Relaxed structures: P4/nmm BiOF(001) on Fm-3m CaF2(110)

3 cells of BiOF(001) on 2 of CaF2(110), with [100] along [1-10]; the film is strained by +2.9% and −3.0% in the plane and +0.4% along its normal. The learned potential PET-MAD placed the film on the substrate, for up to three pairs of terminations. DFT then relaxed up to 6 Å on each side of the interface, with the rest of the substrate held and the rest of the film rigid, and the same atoms of each slab alone.

The interface (18 Bi, 20 Ca, 58 F and 18 O atoms), relaxed in r2SCAN+rVV10:
114
Lattice="3.8374 0 0 0 10.8537 0 0 0 50.4" pbc="T T F"
F 0.003 1.426 7.162
F 0.003 4 7.17
F 0.003 6.853 7.162
F 0.003 9.427 7.17
Ca 1.921 2.713 7.349
Ca 1.921 8.14 7.349
Ca 0.001 0 9.021
Ca 0.001 5.427 9.021
F 1.921 1.349 9.124
F 1.921 4.078 9.126
F 1.921 6.775 9.124
F 1.921 9.505 9.126
F 0.001 1.355 11.007
Ca 1.919 2.713 11.043
F 0.001 4.071 11.008
F 0.001 6.782 11.007
Ca 1.919 8.14 11.043
F 0.001 9.498 11.008
Ca 0 0 12.937
F 1.919 1.357 12.937
F 1.919 4.07 12.937
Ca 0 5.427 12.937
F 1.919 6.784 12.937
F 1.919 9.497 12.937
F 0 1.357 14.856
Ca 1.919 2.713 14.856
F 0 4.07 14.856
F 0 6.784 14.856
Ca 1.919 8.14 14.856
F 0 9.497 14.856
Ca 0 0 16.775
F 1.919 1.357 16.775
F 1.919 4.07 16.775
Ca 0 5.427 16.775
F 1.919 6.784 16.775
F 1.919 9.497 16.775
F 0 1.357 18.693
Ca 1.919 2.713 18.693
F 0 4.07 18.693
F 0 6.784 18.693
Ca 1.919 8.14 18.693
F 0 9.497 18.693
F 1.92 1.345 20.592
F 1.92 4.082 20.592
Ca 0 5.443 20.584
F 1.919 6.797 20.638
F 1.919 9.483 20.638
Ca 0 10.837 20.583
F 0.002 1.374 22.453
Ca 1.921 2.713 22.527
F 0.002 4.051 22.453
F 3.836 6.795 22.534
F 3.836 9.484 22.533
Ca 1.917 8.139 22.653
Ca 3.835 0.071 24.284
Ca 3.835 5.354 24.285
F 1.923 1.359 24.411
F 1.923 4.066 24.41
F 1.918 6.687 24.543
F 1.917 9.591 24.543
F 0.046 0.607 26.48
F 0.046 4.808 26.48
F 0.114 8.133 26.645
Bi 1.871 2.707 27.284
Bi 1.833 6.385 27.375
Bi 1.832 9.882 27.374
O 3.805 2.707 28.46
O 1.897 0.925 28.609
O 1.897 4.488 28.61
O 3.825 6.341 28.693
O 3.824 9.926 28.692
O 1.904 8.134 28.8
Bi 3.738 0.915 29.91
Bi 3.74 4.498 29.911
Bi 3.78 8.134 29.998
F 2.031 2.706 30.742
F 2.05 6.176 30.815
F 2.05 10.091 30.814
F 0.024 0.897 32.683
F 0.024 4.515 32.683
F 0.024 8.133 32.683
Bi 1.939 2.702 33.538
Bi 1.939 6.32 33.538
Bi 1.939 9.938 33.538
O 0.022 2.703 34.81
O 0.022 6.321 34.81
O 0.022 9.939 34.81
O 1.94 0.894 34.869
O 1.94 4.512 34.869
O 1.94 8.13 34.869
Bi 0.022 0.894 36.141
Bi 0.022 4.512 36.141
Bi 0.022 8.13 36.141
F 1.941 2.703 36.995
F 1.941 6.321 36.995
F 1.941 9.939 36.995
F 0.146 0.899 38.882
F 0.146 4.517 38.882
F 0.146 8.135 38.882
Bi 1.752 2.704 39.771
Bi 1.752 6.322 39.771
Bi 1.752 9.94 39.771
O 3.763 2.704 41.027
O 3.763 6.322 41.027
O 3.763 9.939 41.027
O 1.841 0.895 41.107
O 1.841 4.513 41.107
O 1.841 8.13 41.107
Bi 3.616 0.89 42.377
Bi 3.616 4.508 42.377
Bi 3.616 8.126 42.377
F 2.17 2.71 43.223
F 2.17 6.328 43.223
F 2.17 9.946 43.223

The strained slab of P4/nmm BiOF(001) alone (18 Bi, 18 F and 18 O atoms), relaxed in r2SCAN+rVV10:
54
Lattice="3.8374 0 0 0 10.8537 0 0 0 30.24" pbc="T T F"
F 0.27 0.895 6.771
F 0.27 4.514 6.771
F 0.27 8.131 6.771
Bi 1.746 2.702 7.595
Bi 1.746 6.321 7.596
Bi 1.746 9.938 7.595
O 1.891 0.894 8.936
O 3.806 2.703 8.862
O 1.889 4.512 8.936
O 3.806 6.321 8.863
O 1.89 8.131 8.937
O 3.806 9.938 8.862
Bi 3.72 0.894 10.197
Bi 3.719 4.512 10.198
Bi 3.72 8.13 10.198
F 2.089 2.703 11.068
F 2.089 6.322 11.068
F 2.089 9.939 11.067
F 0.052 0.896 12.962
F 0.052 4.513 12.962
F 0.052 8.131 12.962
Bi 1.967 2.7 13.818
Bi 1.967 6.318 13.818
Bi 1.967 9.936 13.818
O 1.968 0.892 15.148
O 0.049 2.701 15.089
O 1.968 4.51 15.148
O 0.049 6.319 15.089
O 1.968 8.128 15.148
O 0.049 9.937 15.089
Bi 0.049 0.892 16.42
Bi 0.049 4.51 16.42
Bi 0.049 8.128 16.42
F 1.968 2.701 17.274
F 1.968 6.319 17.274
F 1.968 9.937 17.274
F 0.173 0.897 19.161
F 0.173 4.515 19.161
F 0.173 8.133 19.161
Bi 1.779 2.702 20.05
Bi 1.779 6.32 20.05
Bi 1.779 9.938 20.05
O 3.79 2.702 21.306
O 3.79 6.32 21.306
O 3.79 9.938 21.306
O 1.868 0.893 21.387
O 1.868 4.511 21.387
O 1.868 8.129 21.387
Bi 3.643 0.888 22.656
Bi 3.643 4.506 22.656
Bi 3.643 8.124 22.656
F 2.197 2.708 23.503
F 2.197 6.326 23.503
F 2.197 9.944 23.503
